Relaxed point defects in La6Al3MgSe13As (P3)

Each is one defect in a periodic cell, named by the atoms that it adds and removes. Nearby atoms may have rearranged, and its site needn't be the most stable one. Unless it was free, the lattice is the bulk crystal's, which may come from another functional.

One Se vacancy (Al9As3La18Mg3Se38), relaxed in r2SCAN:
71
Lattice="5.2899 -9.1624 6.5406 -10.5799 0 6.5406 -10.5799 -18.3249 6.5406" pbc="T T T"
Se -1.721 -1.269 1.946
Se -1.732 -4.767 3.379
As -5.282 -3.037 3.475
Mg -5.275 -9.161 3.59
Al 0.013 -6.107 4.293
La -5.697 -5.605 4.827
La -7.315 -1.44 4.875
Se -5.064 -11.251 5.419
Se -7.192 -8.318 5.368
Se -3.589 -7.939 5.385
Se -5.321 -15.256 6.725
Se -2.035 -13.029 6.687
Se -10.305 -10.03 6.673
Se 0.238 -9.983 6.69
Se -3.546 -4.401 6.67
Se -7.327 -3.928 6.669
Se -8.776 -13.543 6.762
Al -10.586 -18.327 6.898
Al -5.28 -9.165 6.888
Al -10.573 -12.206 7.703
Al 0.013 -12.195 7.67
La -8.563 -7.765 8.02
La -2.502 -7.031 8.1
La -10.168 -3.519 8.059
La -3.283 -16.98 8.176
La -7.799 -16.206 8.196
La -4.804 -12.643 8.164
Se -8.654 -19.182 8.478
Se -10.837 -16.194 8.544
Se -7.026 -10.457 8.546
Se -3.335 -9.989 8.523
Se -5.552 -7.067 8.5
Se -5.645 -17.401 9.935
Se -3.282 -14.459 9.915
Se -10.863 -8.278 9.899
Se -8.545 -5.28 9.898
As -5.267 -21.38 10.035
Se -13.857 -14.422 9.959
Mg -10.598 -18.328 10.141
As -10.524 -12.262 10.051
Mg -5.307 -9.16 10.144
Al -5.593 -15.012 10.604
Al -15.893 -15.253 10.885
La -5.651 -23.921 11.435
La -2.855 -20.456 11.435
La -13.463 -20.449 11.422
La -7.293 -19.746 11.38
La -12.595 -10.605 11.366
La -11.017 -14.785 11.465
La -8.214 -11.158 11.454
Se -10.361 -20.393 11.934
Se -12.526 -17.475 11.945
Se -8.885 -17.078 11.896
Se -5.118 -11.277 11.882
Se -7.192 -8.26 11.967
Se -5.346 -15.233 13.072
Se -10.571 -24.425 13.212
Se -7.308 -22.226 13.224
Se -15.603 -19.209 13.223
Se -8.796 -13.515 13.172
Al -10.602 -18.311 13.419
Al -15.878 -21.395 14.226
La -7.759 -16.18 14.606
La -8.527 -26.11 14.689
La -10.135 -21.795 14.651
Se -12.281 -19.599 15.05
Se -8.616 -19.158 15.035
Se -10.823 -16.208 15.006
Se -10.896 -26.584 16.487
Se -12.325 -23.079 16.472
Se -14.173 -26.267 18.523
